Relaxed structures: Fm-3m Ca(111) on Fm-3m ThO2(111)

1 cell of Ca(111) on 1 of ThO2(111), with [1-10] along [10-1]; the film is strained by +0.6% and +0.6% in the plane and −0.1% along its normal. The learned potential PET-MAD placed the film on the substrate, for up to three pairs of terminations. DFT then relaxed up to 6 Å on each side of the interface, with the rest of the substrate held and the rest of the film rigid, and the same atoms of each slab alone.

The interface (Ca4O12Th6), relaxed in r2SCAN+rVV10:
22
Lattice="3.9524 0 0 -1.9762 3.4229 0 0 0 43.2" pbc="T T F"
O 3.948 0.001 6.897
Th 1.973 1.14 7.633
O -0.001 2.284 8.473
O 1.976 1.141 9.984
Th -0.002 2.282 10.802
O 0 0 11.618
O 0 2.282 13.232
Th 0 0 14.039
O 1.976 1.141 14.845
O 0 0 16.459
Th 1.976 1.141 17.266
O 0 2.282 18.073
O 1.976 1.141 19.689
Th 0.001 2.281 20.493
O -1.975 3.422 21.311
O 0.001 2.281 22.89
Th -1.975 3.422 23.701
O 1.978 1.14 24.512
Ca 1.984 1.136 26.821
Ca -1.963 3.412 29.938
Ca 0.01 2.271 33.087
Ca 1.983 1.14 36.222

The strained slab of Fm-3m Ca(111) alone (Ca4), relaxed in r2SCAN+rVV10:
4
Lattice="3.9524 0 0 -1.9762 3.4229 0 0 0 23.04" pbc="T T F"
Ca 1.979 1.107 6.805
Ca 1.979 3.396 9.915
Ca 0.013 2.264 13.1
Ca 1.986 1.132 16.235
